Relaxed structures from a DFT study of these cases:
- interstitial B in RhSi (Pnma)
- B on Si's site in RhSi (Pnma)
- off-center B on Rh's site in RhSi (Pnma)

They can include metastable forms and reference structures, such as a clean host or a free molecule. Learned potentials proposed many of the starting structures, and made any amorphous part.

A periodic cell (BRh96Si96), relaxed in r2SCAN:
193
Lattice="-11.0899 9.2842 0 11.0899 9.2842 0 0 -9.2842 -12.7443" pbc="T T T"
Si 1.765 -6.951 -12.381
Si -3.795 -3.884 -12.376
Si 1.752 -3.857 -12.37
Si -9.31 -0.774 -12.373
Si -3.799 -0.774 -12.362
Si 1.75 -0.774 -12.364
Si 7.307 -0.774 -12.397
Si -3.795 2.336 -12.376
Si 1.752 2.31 -12.37
Si 7.301 2.305 -12.396
Si -3.789 5.432 -12.396
Si 1.765 5.404 -12.381
Rh 0.012 -5.421 -11.451
Rh -5.534 -2.338 -11.462
Rh 5.553 -2.302 -11.453
Rh -5.534 0.791 -11.462
Rh 5.553 0.755 -11.453
Rh 5.555 3.836 -11.459
Rh -5.535 3.901 -11.459
Rh 0.012 3.873 -11.451
Rh 0.018 6.965 -11.466
Rh 0.018 10.056 -11.466
Rh 0.005 -2.319 -11.418
Rh 0.005 0.772 -11.418
Rh -2.764 -5.448 -10.862
Rh -8.3 0.783 -10.86
Rh 8.329 0.764 -10.861
Rh -2.764 3.901 -10.862
Rh -2.761 6.973 -10.861
Rh 2.79 6.954 -10.86
Rh 2.785 -5.404 -10.847
Rh -2.766 -2.343 -10.845
Rh 2.771 -2.315 -10.823
Rh -2.766 0.796 -10.845
Rh 2.771 0.767 -10.823
Rh 2.785 3.856 -10.847
Si -1.021 -3.891 -9.927
Si -6.555 -0.774 -9.947
Si -1.033 -0.774 -9.912
Si 4.498 -0.774 -9.906
Si -6.558 2.336 -9.934
Si -1.021 2.344 -9.927
Si 4.512 2.303 -9.92
Si 10.07 2.306 -9.928
Si -6.578 5.434 -9.92
Si -1.02 5.431 -9.928
Si 4.532 5.4 -9.934
Si -1.02 8.511 -9.932
Si 1.022 -5.449 -9.201
Si -4.531 -2.344 -9.2
Si -4.531 0.797 -9.2
Si 6.555 0.759 -9.2
Si 6.547 3.826 -9.209
Si -4.542 3.911 -9.209
Si 1.022 3.902 -9.201
Si -4.535 6.978 -9.2
Si 1.028 6.976 -9.213
Si 1.028 10.046 -9.213
Si 0.993 -2.328 -9.147
Si 0.993 0.781 -9.147
Rh -2.805 -0.774 -8.315
Rh -8.323 2.308 -8.278
Rh 2.749 2.34 -8.258
Rh 8.302 2.279 -8.271
Rh -2.792 2.432 -8.298
Rh 8.298 5.305 -8.298
Rh -8.341 5.397 -8.258
Rh 2.767 5.429 -8.278
Rh -2.788 5.458 -8.271
Rh -2.796 8.511 -8.274
Rh 2.767 8.511 -8.284
Rh 2.706 -0.774 -8.241
Rh -5.559 -0.774 -7.687
Rh 5.5 -0.774 -7.656
Rh -5.55 2.347 -7.67
Rh 5.524 2.297 -7.661
Rh -5.566 5.44 -7.661
Rh 5.54 5.389 -7.67
Rh -0.008 5.458 -7.667
Rh -0.012 8.511 -7.669
Rh -0.008 11.563 -7.667
Rh -0.014 -3.934 -7.648
Rh -0.014 2.387 -7.648
Rh -0.083 -0.774 -7.502
Si -1.787 -2.442 -6.863
Si -1.787 0.895 -6.863
Si 3.769 0.789 -6.729
Si 9.342 3.804 -6.728
Si -7.292 3.854 -6.74
Si -1.748 3.933 -6.728
Si 3.798 3.883 -6.74
Si -7.321 6.948 -6.729
Si -1.754 6.983 -6.724
Si 3.811 6.965 -6.75
Si -1.754 10.038 -6.724
Si 3.811 10.056 -6.75
Si -3.818 -0.774 -6.072
Si 7.285 2.295 -6.004
Si -3.789 2.357 -6.01
Si 1.766 2.381 -6.003
Si -9.324 5.356 -6.003
Si -3.805 5.442 -6.004
Si 1.765 5.447 -6.021
Si 7.301 5.38 -6.01
Si -3.817 8.511 -6.008
Si 1.768 8.511 -6.027
Si 1.765 11.574 -6.021
Si 1.799 -0.774 -5.946
B -1.285 -0.774 -5.539
Rh -5.528 3.867 -5.085
Rh 0.022 3.938 -5.077
Rh 5.562 3.87 -5.085
Rh -5.552 6.963 -5.077
Rh 0.02 6.989 -5.077
Rh 5.589 6.966 -5.098
Rh 0.02 10.032 -5.077
Rh -5.552 10.058 -5.077
Rh 5.589 10.055 -5.098
Rh 0.022 13.083 -5.077
Rh 0.005 -2.42 -5.045
Rh 0.005 0.873 -5.045
Rh -2.696 0.739 -4.56
Rh 8.393 6.998 -4.56
Rh 2.768 0.826 -4.467
Rh -8.295 3.816 -4.473
Rh 8.332 3.835 -4.48
Rh -2.758 3.902 -4.48
Rh 2.795 3.92 -4.473
Rh -8.322 6.91 -4.467
Rh -2.768 6.985 -4.468
Rh 2.806 6.981 -4.481
Rh -2.768 10.036 -4.468
Rh 2.806 10.04 -4.481
Si 4.543 5.43 -3.552
Si -6.58 8.511 -3.553
Si 4.548 8.511 -3.557
Si 4.543 11.591 -3.552
Si 4.531 2.34 -3.547
Si -1.004 2.408 -3.537
Si -6.559 5.397 -3.547
Si -1.021 5.456 -3.536
Si -1.025 8.511 -3.529
Si -1.021 11.565 -3.536
Si -1.004 14.613 -3.537
Si -0.919 -0.774 -3.444
Si 1.042 0.815 -2.778
Si -4.521 3.864 -2.822
Si 1.035 3.915 -2.813
Si 6.569 3.873 -2.822
Si -10.048 6.922 -2.778
Si -4.538 6.963 -2.812
Si 1.034 6.98 -2.821
Si 6.598 6.971 -2.847
Si 1.034 10.041 -2.821
Si -4.538 10.058 -2.812
Si 6.598 10.05 -2.847
Si 1.035 13.107 -2.813
Rh -2.775 2.313 -1.928
Rh 2.769 2.361 -1.896
Rh -2.783 5.428 -1.892
Rh 2.772 5.45 -1.892
Rh -8.325 8.511 -1.9
Rh -2.786 8.511 -1.879
Rh 2.775 8.511 -1.892
Rh 8.33 8.511 -1.923
Rh -2.783 11.593 -1.892
Rh 2.772 11.571 -1.892
Rh -2.775 14.708 -1.928
Rh 2.769 14.66 -1.896
Rh 0.012 -0.774 -1.268
Rh -0.004 2.372 -1.285
Rh -5.553 5.393 -1.289
Rh 5.545 5.443 -1.3
Rh -0.009 5.452 -1.275
Rh -5.558 8.511 -1.285
Rh -0.008 8.511 -1.271
Rh 5.552 8.511 -1.305
Rh -5.553 11.628 -1.289
Rh -0.009 11.569 -1.275
Rh 5.545 11.578 -1.3
Rh -0.004 14.649 -1.285
Si -1.756 3.876 -0.368
Si 3.797 3.895 -0.363
Si -7.295 6.95 -0.379
Si -7.295 10.071 -0.379
Si 9.35 10.07 -0.376
Si -1.756 13.145 -0.368
Si 3.797 13.126 -0.363
Si -1.74 16.236 -0.376
Si -1.759 6.968 -0.346
Si 3.796 6.976 -0.348
Si 3.796 10.046 -0.348
Si -1.759 10.053 -0.346

A periodic cell (BRh96Si96), relaxed in r2SCAN:
193
Lattice="-11.0899 9.2842 0 11.0899 9.2842 0 0 -9.2842 -12.7443" pbc="T T T"
Si 1.759 -6.962 -12.384
Si -3.799 -3.861 -12.37
Si 1.757 -3.868 -12.368
Si -9.337 -0.774 -12.408
Si -3.803 -0.774 -12.372
Si 1.756 -0.774 -12.361
Si 7.311 -0.774 -12.39
Si -3.799 2.314 -12.37
Si 1.757 2.321 -12.368
Si 7.298 2.324 -12.374
Si -3.792 5.413 -12.374
Si 1.759 5.415 -12.384
Rh -5.533 -2.318 -11.459
Rh 5.558 -2.313 -11.451
Rh -5.533 0.771 -11.459
Rh 5.558 0.766 -11.451
Rh -5.534 3.868 -11.455
Rh 5.556 3.869 -11.455
Rh 0.012 6.972 -11.483
Rh 0.012 10.049 -11.483
Rh 0.011 -5.421 -11.449
Rh 0.013 -2.327 -11.434
Rh 0.013 0.779 -11.434
Rh 0.011 3.873 -11.449
Rh 2.786 -5.428 -10.85
Rh -8.303 0.761 -10.869
Rh 8.328 0.771 -10.856
Rh 2.786 3.88 -10.85
Rh -2.762 6.966 -10.856
Rh 2.787 6.975 -10.869
Rh -2.763 -5.417 -10.848
Rh -2.758 -2.319 -10.831
Rh 2.784 -2.324 -10.829
Rh -2.758 0.771 -10.831
Rh 2.784 0.777 -10.829
Rh -2.763 3.87 -10.848
Si -1.015 -3.882 -9.917
Si -6.548 -0.774 -9.923
Si -1.011 -0.774 -9.928
Si 4.516 -0.774 -9.918
Si -6.558 2.314 -9.928
Si -1.015 2.335 -9.917
Si 4.525 2.323 -9.929
Si 10.066 2.305 -9.934
Si -6.564 5.414 -9.929
Si -1.024 5.431 -9.934
Si 4.532 5.423 -9.928
Si -1.027 8.511 -9.939
Si 1.019 -5.459 -9.202
Si 1.02 -2.357 -9.174
Si -4.513 -2.326 -9.187
Si -4.513 0.779 -9.187
Si 1.02 0.81 -9.174
Si 6.555 0.768 -9.198
Si -4.532 3.881 -9.201
Si 1.019 3.911 -9.202
Si 6.558 3.856 -9.201
Si -4.535 6.969 -9.198
Si 1.024 6.982 -9.224
Si 1.024 10.039 -9.224
Rh 2.744 -0.774 -8.251
Rh -8.322 2.279 -8.28
Rh 8.303 2.289 -8.273
Rh -2.782 2.389 -8.274
Rh 2.762 2.376 -8.272
Rh 8.308 5.348 -8.274
Rh -8.328 5.361 -8.272
Rh -2.787 5.448 -8.273
Rh 2.768 5.458 -8.28
Rh -2.794 8.511 -8.275
Rh 2.777 8.511 -8.278
Rh -2.745 -0.774 -8.249
Rh -0.009 -3.931 -7.659
Rh -5.52 -0.774 -7.655
Rh 5.51 -0.774 -7.663
Rh -5.544 2.32 -7.662
Rh 5.53 2.323 -7.668
Rh -0.009 2.384 -7.659
Rh -5.56 5.414 -7.668
Rh 5.546 5.416 -7.662
Rh -0.009 5.468 -7.673
Rh -0.01 8.511 -7.675
Rh -0.009 11.553 -7.673
Rh 0.011 -0.774 -7.621
Si -1.783 -2.398 -6.779
Si 3.781 0.816 -6.756
Si -1.783 0.851 -6.779
Si -7.309 6.921 -6.756
Si -7.28 3.824 -6.746
Si 9.341 3.815 -6.733
Si -1.749 3.922 -6.733
Si 3.81 3.913 -6.746
Si -1.758 6.982 -6.731
Si 3.821 6.978 -6.737
Si -1.758 10.039 -6.731
Si 3.821 10.043 -6.737
Si -3.755 -0.774 -5.984
Si 1.886 -0.774 -5.97
Si 7.285 2.295 -6.016
Si -3.786 2.361 -6.003
Si 1.79 2.437 -6.03
Si -9.3 5.3 -6.03
Si -3.805 5.442 -6.016
Si 7.304 5.376 -6.003
Si 1.762 5.464 -6.026
Si -3.821 8.511 -6.013
Si 1.761 8.511 -6.024
Si 1.762 11.557 -6.026
B -0.277 -0.774 -5.589
Rh -5.53 3.86 -5.083
Rh 5.56 3.877 -5.083
Rh 0.017 3.959 -5.074
Rh -5.557 6.953 -5.088
Rh 0.012 6.987 -5.08
Rh 5.581 6.966 -5.08
Rh 0.012 10.034 -5.08
Rh -5.557 10.068 -5.088
Rh 5.581 10.055 -5.08
Rh 0.017 13.062 -5.074
Rh 0.014 -2.613 -5.048
Rh 0.014 1.065 -5.048
Rh -2.737 0.823 -4.486
Rh 2.757 0.864 -4.488
Rh -8.295 3.791 -4.472
Rh 8.322 3.809 -4.467
Rh -2.768 3.928 -4.467
Rh 2.795 3.946 -4.472
Rh -8.333 6.873 -4.488
Rh 8.353 6.914 -4.486
Rh -2.775 6.985 -4.47
Rh 2.799 6.988 -4.475
Rh -2.775 10.037 -4.47
Rh 2.799 10.034 -4.475
Si -1.012 -0.774 -3.553
Si 4.526 2.343 -3.551
Si -6.564 5.394 -3.551
Si -6.601 8.511 -3.583
Si -1.057 2.464 -3.489
Si 4.543 5.434 -3.541
Si -1.028 5.47 -3.525
Si -1.028 8.511 -3.53
Si 4.549 8.511 -3.544
Si -1.028 11.551 -3.525
Si 4.543 11.587 -3.541
Si -1.057 14.557 -3.489
Si 1.029 0.827 -2.789
Si -4.534 3.877 -2.815
Si 1.037 3.918 -2.81
Si 6.556 3.86 -2.815
Si -10.061 6.91 -2.789
Si -4.549 6.97 -2.825
Si 1.033 6.981 -2.817
Si 6.586 6.96 -2.821
Si 1.033 10.04 -2.817
Si -4.549 10.051 -2.825
Si 6.586 10.062 -2.821
Si 1.037 13.103 -2.81
Rh -2.795 2.359 -1.887
Rh 2.763 2.357 -1.902
Rh -2.792 5.448 -1.882
Rh 2.769 5.445 -1.887
Rh -8.337 8.511 -1.926
Rh -2.793 8.511 -1.882
Rh 2.773 8.511 -1.887
Rh 8.318 8.511 -1.911
Rh -2.792 11.573 -1.882
Rh 2.769 11.576 -1.887
Rh -2.795 14.662 -1.887
Rh 2.763 14.665 -1.902
Rh -0.002 -0.774 -1.347
Rh -0.016 2.378 -1.282
Rh -5.561 5.416 -1.288
Rh 5.536 5.424 -1.286
Rh -0.012 5.452 -1.275
Rh -5.568 8.511 -1.296
Rh -0.009 8.511 -1.271
Rh 5.548 8.511 -1.292
Rh -5.561 11.606 -1.288
Rh -0.012 11.57 -1.275
Rh 5.536 11.597 -1.286
Rh -0.016 14.643 -1.282
Si -1.761 3.899 -0.35
Si 3.793 3.882 -0.361
Si -7.302 6.961 -0.385
Si -7.302 10.061 -0.385
Si 9.334 10.073 -0.383
Si -1.761 13.122 -0.35
Si 3.793 13.139 -0.361
Si -1.756 16.233 -0.383
Si -1.757 6.976 -0.343
Si 3.798 6.972 -0.348
Si -1.757 10.045 -0.343
Si 3.798 10.049 -0.348

A periodic cell (BRh96Si95), relaxed in r2SCAN:
192
Lattice="-11.0899 9.2842 0 11.0899 9.2842 0 0 -9.2842 -12.7443" pbc="T T T"
Si 1.753 -6.969 -12.382
Si -3.787 -3.878 -12.379
Si 1.747 -3.872 -12.38
Si -9.357 -0.786 -12.387
Si -3.787 -0.764 -12.379
Si 1.747 -0.77 -12.38
Si 7.34 -0.828 -12.397
Si -3.786 2.347 -12.381
Si 1.753 2.327 -12.382
Si 7.304 2.295 -12.381
Si 1.733 5.428 -12.387
Si -3.75 5.47 -12.397
Rh 0.009 -5.431 -11.459
Rh -5.536 -2.321 -11.455
Rh 0.007 -2.321 -11.459
Rh 5.555 -2.321 -11.454
Rh -5.532 0.784 -11.456
Rh 0.009 0.789 -11.459
Rh 5.562 0.755 -11.454
Rh -5.528 3.887 -11.454
Rh 0.011 3.88 -11.461
Rh 5.558 3.858 -11.456
Rh -0.047 6.963 -11.52
Rh 0.011 10.047 -11.461
Rh -2.762 -5.436 -10.852
Rh -2.764 -2.321 -10.853
Rh -8.307 0.765 -10.853
Rh -2.762 0.794 -10.852
Rh 2.783 3.877 -10.853
Rh -2.762 6.963 -10.851
Rh 2.769 6.963 -10.857
Rh 2.784 -5.417 -10.85
Rh 2.78 -2.321 -10.849
Rh 8.332 0.744 -10.848
Rh 2.784 0.775 -10.85
Rh -2.758 3.898 -10.848
Si -1.022 -3.875 -9.933
Si -6.566 -0.771 -9.929
Si -1.022 -0.767 -9.933
Si 4.526 -0.779 -9.919
Si -6.564 2.329 -9.928
Si -1.024 2.335 -9.925
Si 4.526 2.313 -9.928
Si 10.066 2.307 -9.925
Si -6.564 5.421 -9.919
Si -1.024 5.434 -9.933
Si 4.524 5.413 -9.929
Si -1.024 8.493 -9.933
Si 1.017 -5.42 -9.199
Si -4.527 -2.321 -9.199
Si 1.014 -2.321 -9.2
Si -4.528 0.778 -9.198
Si 1.017 0.778 -9.199
Si 6.565 0.768 -9.196
Si -4.525 3.874 -9.196
Si 1.019 3.873 -9.198
Si 6.562 3.864 -9.198
Si -4.514 6.963 -9.198
Si 1.004 6.963 -9.223
Si 1.019 10.053 -9.198
Rh -2.786 -0.769 -8.275
Rh 2.76 -0.774 -8.269
Rh -8.329 2.321 -8.269
Rh -2.785 2.324 -8.265
Rh 2.761 2.321 -8.269
Rh 8.305 2.318 -8.265
Rh -8.33 5.416 -8.269
Rh -2.783 5.412 -8.258
Rh 2.759 5.42 -8.271
Rh 8.304 5.411 -8.275
Rh -2.783 8.514 -8.258
Rh 2.759 8.506 -8.271
Rh -0.012 -3.87 -7.67
Rh -5.558 -0.774 -7.668
Rh -0.012 -0.772 -7.67
Rh 5.535 -0.776 -7.658
Rh -5.557 2.322 -7.663
Rh -0.012 2.325 -7.664
Rh 5.533 2.32 -7.663
Rh -5.555 5.418 -7.658
Rh -0.012 5.42 -7.669
Rh 5.532 5.416 -7.668
Rh -0.012 8.506 -7.669
Rh -0.012 11.602 -7.664
Si -1.753 -2.321 -6.746
Si -1.749 0.771 -6.737
Si 3.794 0.774 -6.735
Si -7.296 3.868 -6.735
Si -1.751 3.868 -6.731
Si 3.791 3.87 -6.737
Si 9.341 3.871 -6.737
Si -7.293 6.963 -6.738
Si -1.756 6.963 -6.731
Si 3.789 6.963 -6.737
Si -1.751 10.059 -6.731
Si 3.791 10.056 -6.737
Si -3.792 -0.778 -6.016
Si 1.756 -0.773 -6.012
Si -3.792 2.312 -6.003
Si 1.753 2.316 -6.006
Si 7.298 2.33 -6.003
Si -9.334 5.415 -6.012
Si -3.79 5.412 -5.998
Si 1.75 5.415 -6.009
Si 7.298 5.42 -6.016
Si -3.79 8.514 -5.998
Si 1.75 8.512 -6.009
Si 1.753 11.61 -6.006
Rh 0.018 -2.321 -5.094
Rh 0.012 0.76 -5.08
Rh -5.531 3.859 -5.077
Rh 0.012 3.86 -5.08
Rh 5.56 3.876 -5.081
Rh -5.529 6.963 -5.077
Rh 0.011 6.963 -5.08
Rh 5.556 6.963 -5.086
Rh -5.531 10.067 -5.077
Rh 0.012 10.066 -5.08
Rh 5.56 10.05 -5.081
Rh 0.012 13.167 -5.08
Rh -2.757 0.75 -4.468
Rh 2.785 0.771 -4.474
Rh -8.305 3.871 -4.474
Rh -2.759 3.854 -4.47
Rh 2.784 3.867 -4.475
Rh 8.333 3.892 -4.468
Rh -8.298 6.963 -4.482
Rh -2.759 6.963 -4.47
Rh 2.782 6.963 -4.475
Rh 8.334 6.963 -4.48
Rh -2.759 10.072 -4.47
Rh 2.784 10.059 -4.475
Si -1.022 -0.791 -3.539
Si -1.016 2.307 -3.548
Si 4.53 2.329 -3.545
Si -6.557 5.412 -3.548
Si -1.019 5.411 -3.55
Si 4.522 5.418 -3.547
Si -6.557 8.514 -3.548
Si -1.019 8.515 -3.55
Si 4.522 8.509 -3.547
Si -1.016 11.62 -3.548
Si 4.53 11.597 -3.545
Si -1.022 14.718 -3.539
Si 1.013 0.742 -2.809
Si -4.521 3.854 -2.813
Si 1.015 3.856 -2.816
Si 6.58 3.901 -2.809
Si -10.061 6.963 -2.84
Si -4.523 6.963 -2.815
Si 1.014 6.963 -2.817
Si 6.566 6.963 -2.833
Si 6.58 10.025 -2.809
Si -4.521 10.073 -2.813
Si 1.015 10.071 -2.816
Si 1.013 13.185 -2.809
Rh -2.782 2.277 -1.894
Rh 2.76 2.316 -1.894
Rh -2.784 5.407 -1.895
Rh 2.758 5.414 -1.894
Rh -8.331 8.503 -1.897
Rh -2.784 8.519 -1.895
Rh 2.758 8.513 -1.894
Rh -2.782 11.65 -1.894
Rh 2.76 11.611 -1.894
Rh 2.759 14.708 -1.897
Rh 8.325 8.411 -1.849
Rh -2.765 14.799 -1.849
Rh -0.036 -0.834 -1.289
Rh -0.013 2.292 -1.292
Rh -5.555 5.409 -1.287
Rh -0.015 5.409 -1.292
Rh 5.535 5.432 -1.287
Rh -5.555 8.517 -1.287
Rh -0.015 8.518 -1.292
Rh 5.535 8.494 -1.287
Rh -5.554 11.626 -1.289
Rh -0.013 11.635 -1.292
Rh 5.536 11.585 -1.289
Rh -0.036 14.76 -1.289
Si -1.758 3.848 -0.373
Si 3.794 3.871 -0.364
Si -7.295 6.963 -0.364
Si -1.758 6.963 -0.371
Si 3.783 6.963 -0.361
Si 9.335 10.008 -0.365
Si -7.298 10.056 -0.365
Si -1.758 10.078 -0.373
Si 3.794 10.055 -0.364
Si -1.755 13.203 -0.365
Si 3.792 13.155 -0.365
B -1.721 16.247 -0.356

A periodic cell (BRh95Si96), relaxed in r2SCAN:
192
Lattice="-11.0899 9.2842 0 11.0899 9.2842 0 0 -9.2842 -12.7443" pbc="T T T"
Si 1.758 -6.952 -12.371
Si -3.795 -3.878 -12.381
Si 1.747 -3.862 -12.37
Si -9.313 -0.772 -12.364
Si -3.791 -0.768 -12.371
Si 1.75 -0.776 -12.378
Si 7.295 -0.786 -12.378
Si -3.795 2.34 -12.392
Si 1.761 2.316 -12.394
Si 7.295 2.31 -12.386
Si -3.79 5.426 -12.385
Si 1.763 5.407 -12.388
Rh -5.531 -2.323 -11.463
Rh -5.536 0.791 -11.457
Rh 0.013 0.786 -11.458
Rh 5.558 0.759 -11.455
Rh 5.56 3.85 -11.462
Rh 0.018 3.868 -11.459
Rh 0.016 6.958 -11.458
Rh 0.007 -5.414 -11.443
Rh 0.006 -2.324 -11.443
Rh 5.557 -2.324 -11.446
Rh -5.534 3.884 -11.448
Rh 0.016 10.062 -11.445
Rh -2.763 0.81 -10.869
Rh 2.786 0.772 -10.853
Rh 8.331 0.77 -10.853
Rh -2.759 3.878 -10.856
Rh 2.791 3.855 -10.859
Rh 2.79 6.951 -10.854
Rh -2.762 -5.426 -10.845
Rh 2.782 -5.405 -10.84
Rh -2.763 -2.341 -10.847
Rh 2.779 -2.315 -10.837
Rh -8.304 0.784 -10.848
Rh -2.759 6.961 -10.849
Si -1.026 -3.874 -9.912
Si -6.561 -0.771 -9.935
Si -1.018 -0.76 -9.942
Si 4.525 -0.776 -9.916
Si -6.566 2.33 -9.92
Si -1.02 2.333 -9.928
Si 4.528 2.311 -9.924
Si 10.073 2.318 -9.914
Si -6.57 5.422 -9.909
Si -1.018 5.416 -9.925
Si 4.533 5.407 -9.935
Si -1.015 8.505 -9.924
Si 1.021 -5.43 -9.187
Si -4.531 -2.316 -9.199
Si 1.012 -2.318 -9.175
Si -4.536 0.788 -9.205
Si 1.025 0.795 -9.205
Si 6.565 0.768 -9.191
Si -4.533 3.879 -9.194
Si 1.026 3.879 -9.207
Si 6.558 3.856 -9.199
Si -4.526 6.961 -9.189
Si 1.024 6.959 -9.202
Si 1.022 10.051 -9.192
Rh 2.762 -0.764 -8.262
Rh -2.789 -0.71 -8.343
Rh -8.327 2.315 -8.264
Rh 2.764 2.327 -8.27
Rh 8.306 2.322 -8.262
Rh -2.788 2.356 -8.274
Rh -8.336 5.411 -8.259
Rh -2.786 5.411 -8.265
Rh 2.761 5.41 -8.281
Rh -2.784 8.505 -8.269
Rh 2.762 8.51 -8.278
Rh 8.304 5.393 -8.224
Rh -5.564 -0.772 -7.673
Rh 5.532 -0.778 -7.659
Rh 0.005 -0.728 -7.654
Rh -5.555 2.324 -7.655
Rh 5.534 2.316 -7.659
Rh -0.006 2.352 -7.664
Rh -5.561 5.419 -7.651
Rh -0.013 5.418 -7.665
Rh 5.531 5.4 -7.676
Rh -0.012 8.497 -7.666
Rh -0.009 11.585 -7.655
Rh -0.011 -3.895 -7.64
Si -1.719 -2.284 -6.9
Si -1.737 0.814 -6.796
Si 3.786 6.958 -6.752
Si 3.798 0.783 -6.735
Si -7.302 3.864 -6.731
Si -1.757 3.88 -6.725
Si 3.794 3.872 -6.739
Si 9.338 3.854 -6.717
Si -7.311 6.961 -6.732
Si -1.759 6.96 -6.731
Si -1.753 10.047 -6.734
Si 3.804 10.051 -6.736
Si -3.789 -0.934 -6.024
Si 1.784 -0.752 -6.001
Si -3.79 2.29 -5.996
Si 1.758 2.337 -6.006
Si 7.299 2.309 -6.003
Si -9.345 5.407 -5.99
Si -3.8 5.412 -5.992
Si 1.754 5.42 -6.018
Si 7.265 5.423 -5.958
Si -3.8 8.506 -6.006
Si 1.758 8.497 -6.019
Si 1.758 11.586 -6.001
B -1.982 -1.293 -5.1
Rh 0.03 0.805 -5.082
Rh -5.534 3.853 -5.079
Rh 0.01 3.88 -5.078
Rh 5.554 3.876 -5.08
Rh 5.588 6.922 -5.111
Rh -5.549 6.971 -5.076
Rh 0.007 6.959 -5.081
Rh 0.018 10.025 -5.083
Rh 5.589 10.003 -5.088
Rh -5.534 10.066 -5.078
Rh 0.011 13.136 -5.087
Rh -0.094 -2.214 -5.028
Rh -2.699 0.655 -4.499
Rh 2.791 0.798 -4.466
Rh -2.766 3.843 -4.475
Rh -8.305 3.852 -4.477
Rh 2.783 3.885 -4.476
Rh 8.329 3.858 -4.484
Rh -8.337 6.962 -4.476
Rh -2.771 6.969 -4.47
Rh 2.784 6.957 -4.479
Rh -2.76 10.041 -4.473
Rh 2.801 10.027 -4.48
Si -6.563 5.406 -3.558
Si 4.542 8.472 -3.554
Si -1.011 11.583 -3.56
Si 4.54 11.573 -3.568
Si -1.036 14.677 -3.582
Si -1.004 2.344 -3.544
Si 4.532 2.332 -3.544
Si -1.029 5.421 -3.547
Si 4.523 5.42 -3.541
Si -6.565 8.516 -3.546
Si -1.024 8.501 -3.542
Si -0.926 -0.672 -3.414
Si 6.621 6.938 -2.876
Si 1.059 0.81 -2.788
Si -4.53 3.851 -2.821
Si 1.021 3.89 -2.819
Si 6.573 3.894 -2.828
Si -10.069 6.949 -2.794
Si -4.535 6.964 -2.813
Si 1.016 6.963 -2.823
Si 1.027 10.045 -2.827
Si 6.573 10.016 -2.833
Si -4.525 10.069 -2.814
Si 1.019 13.145 -2.832
Rh -2.779 2.284 -1.911
Rh 2.768 2.355 -1.89
Rh -2.788 5.407 -1.896
Rh 2.759 5.428 -1.89
Rh -8.327 8.511 -1.893
Rh -2.785 8.514 -1.888
Rh 2.764 8.493 -1.899
Rh 8.305 8.492 -1.914
Rh -2.78 11.626 -1.904
Rh 2.769 11.583 -1.907
Rh -2.781 14.715 -1.946
Rh 2.763 14.684 -1.903
Rh -0.007 2.347 -1.279
Rh -5.556 5.399 -1.293
Rh -0.016 5.425 -1.282
Rh 5.537 5.43 -1.284
Rh -5.556 8.523 -1.287
Rh -0.012 8.51 -1.286
Rh 5.542 8.472 -1.291
Rh -5.554 11.635 -1.292
Rh -0.007 11.598 -1.299
Rh 5.543 11.569 -1.301
Rh -0.009 14.678 -1.291
Rh -0.005 -0.766 -1.246
Si -1.758 3.867 -0.367
Si 3.794 3.89 -0.352
Si -7.293 6.954 -0.374
Si -1.761 6.962 -0.363
Si 3.793 6.963 -0.35
Si 3.799 10.038 -0.372
Si -7.297 10.071 -0.37
Si -1.758 10.065 -0.372
Si 9.352 10.068 -0.353
Si 3.799 13.134 -0.377
Si -1.742 13.153 -0.367
Si -1.75 16.228 -0.367
